Relaxed point defects in Gd2PtAl6Si4 (R-3m)

Each is one defect in a periodic cell, named by the atoms that it adds and removes. Nearby atoms may have rearranged, and its site needn't be the most stable one. Unless it was free, the lattice is the bulk crystal's, which may come from another functional.

One interstitial H atom (Al6Gd2HPtSi4, net moment 14.1 μB), relaxed in r2SCAN with the lattice free:
14
Lattice="2.0553 3.56 0 0 4.7464 17.6039 0 -11.8663 -17.604" pbc="T T T"
Pt 2.052 -8.292 -17.564
Gd 2.052 -5.919 -12.386
Al 2.052 -3.546 -9.844
Si 2.052 -3.546 -7.275
H 2.052 -3.546 -5.207
Si 2.052 -1.173 -3.394
Al 2.052 -3.546 -2.514
Al 2.052 -1.173 -0.789
Al 2.052 1.201 0.847
Al 2.052 3.574 2.578
Si 2.052 1.201 3.472
Si 2.052 3.574 7.023
Al 2.052 3.574 9.663
Gd 2.052 5.947 12.359
